Relaxed structures: Ag(001) on TiN(110) (rock salt structure)

The metal film is strained to fit the substrate, and the learned potential PET-MAD placed it. DFT then relaxed the substrate's upper half and the film's two nearest planes, with the rest of the film rigid.

The strained film alone (36 Ag atoms), relaxed in r2SCAN+rVV10:
36
Lattice="2.9876 8.4503 0 -8.9629 0 0 0 0 26.9063" pbc="T T F"
Ag -2.212 2.396 15.241
Ag -3.866 6.154 15.235
Ag 2.43 7.087 15.25
Ag -5.847 0.53 15.293
Ag 0.456 1.462 15.251
Ag -4.867 3.341 15.269
Ag 1.445 4.274 15.276
Ag -1.208 5.211 15.26
Ag -0.229 8.03 15.294
Ag -1.372 0.523 17.25
Ag -3.038 4.279 17.244
Ag -4.699 8.028 17.249
Ag -4.026 1.47 17.27
Ag -6.688 2.401 17.266
Ag -0.389 3.328 17.255
Ag -5.686 5.228 17.255
Ag 0.613 6.151 17.266
Ag -2.045 7.082 17.266
Ag -5.858 0.521 19.293
Ag 0.45 1.46 19.293
Ag -2.206 2.399 19.293
Ag -4.862 3.337 19.293
Ag 1.445 4.276 19.293
Ag -1.21 5.215 19.293
Ag -3.866 6.154 19.293
Ag 2.441 7.093 19.293
Ag -0.214 8.032 19.293
Ag -1.376 0.521 21.331
Ag -4.032 1.46 21.331
Ag -6.688 2.399 21.331
Ag -0.38 3.338 21.331
Ag -3.036 4.276 21.331
Ag -5.692 5.215 21.331
Ag 0.615 6.154 21.331
Ag -2.04 7.093 21.331
Ag -4.696 8.032 21.331

The substrate's slab alone (36 N and 36 Ti atoms), relaxed in r2SCAN+rVV10:
72
Lattice="2.9876 8.4503 0 -8.9629 0 0 0 0 26.9063" pbc="T T F"
N -7.469 0.001 5.5
N -4.482 0.001 5.5
N -1.494 0.001 5.5
N -4.482 4.226 5.5
N -1.494 4.226 5.5
N 1.494 4.226 5.5
Ti -7.469 2.112 5.639
Ti -4.482 2.112 5.639
Ti -1.494 2.112 5.639
Ti -4.482 6.337 5.639
Ti -1.494 6.337 5.639
Ti 1.494 6.337 5.639
Ti -5.976 0 6.86
Ti -2.989 0 6.86
Ti -0.001 0 6.86
N -5.975 2.112 6.949
N -2.988 2.112 6.949
N 0 2.112 6.949
Ti -5.976 4.225 6.86
Ti -2.988 4.225 6.86
Ti -0.001 4.225 6.86
N -5.975 6.338 6.949
N -2.988 6.338 6.949
N 0 6.338 6.949
N -7.469 0 8.447
N -4.481 0 8.447
N -1.494 0 8.447
Ti -7.469 2.113 8.447
Ti -4.481 2.113 8.447
Ti -1.494 2.113 8.447
N -4.481 4.225 8.447
N -1.494 4.225 8.447
N 1.494 4.225 8.447
Ti -4.481 6.338 8.447
Ti -1.494 6.338 8.447
Ti 1.494 6.338 8.447
N -5.975 2.112 9.948
N -2.988 2.112 9.948
N 0 2.112 9.948
N -5.975 6.337 9.948
N -2.988 6.337 9.948
N 0 6.337 9.948
Ti -5.975 0 9.975
Ti -2.987 0 9.975
Ti 0 0 9.975
Ti -5.975 4.225 9.975
Ti -2.988 4.225 9.975
Ti 0 4.225 9.975
N -7.469 -0.001 11.46
N -4.482 0 11.46
N -1.494 0 11.46
Ti -7.469 2.112 11.544
Ti -4.482 2.112 11.544
Ti -1.494 2.112 11.544
N -4.482 4.225 11.46
N -1.494 4.225 11.46
N 1.494 4.224 11.46
Ti -4.482 6.337 11.544
Ti -1.494 6.337 11.544
Ti 1.494 6.337 11.544
Ti -5.975 -0.001 12.771
Ti -2.988 -0.001 12.771
Ti 0 -0.001 12.771
Ti -5.976 4.224 12.771
Ti -2.988 4.224 12.771
Ti 0 4.224 12.771
N -5.975 2.112 12.904
N -2.987 2.112 12.904
N 0 2.112 12.904
N -5.975 6.337 12.904
N -2.987 6.337 12.904
N 0 6.337 12.904

The strained film alone (36 Ag atoms), relaxed in r2SCAN+rVV10:
36
Lattice="2.9876 8.4503 0 -8.9629 0 0 0 0 26.9063" pbc="T T F"
Ag -5.868 0.534 15.048
Ag 0.439 1.472 15.048
Ag -2.217 2.411 15.048
Ag -4.872 3.35 15.048
Ag 1.435 4.289 15.048
Ag -1.221 5.228 15.048
Ag -3.877 6.167 15.048
Ag 2.431 7.106 15.048
Ag -0.225 8.045 15.048
Ag -1.386 0.533 17.062
Ag -4.042 1.472 17.062
Ag -6.698 2.41 17.062
Ag -0.39 3.349 17.062
Ag -3.046 4.288 17.062
Ag -5.702 5.227 17.062
Ag 0.605 6.166 17.062
Ag -2.05 7.105 17.062
Ag -4.706 8.044 17.062
Ag -5.868 0.532 19.13
Ag 0.44 1.471 19.13
Ag -2.216 2.41 19.13
Ag -4.872 3.349 19.13
Ag 1.435 4.288 19.13
Ag -1.22 5.227 19.13
Ag -3.876 6.166 19.13
Ag 2.431 7.105 19.13
Ag -0.224 8.044 19.13
Ag -1.386 0.532 21.168
Ag -4.042 1.471 21.168
Ag -6.698 2.41 21.168
Ag -0.39 3.349 21.168
Ag -3.046 4.288 21.168
Ag -5.702 5.227 21.168
Ag 0.606 6.166 21.168
Ag -2.05 7.105 21.168
Ag -4.706 8.044 21.168
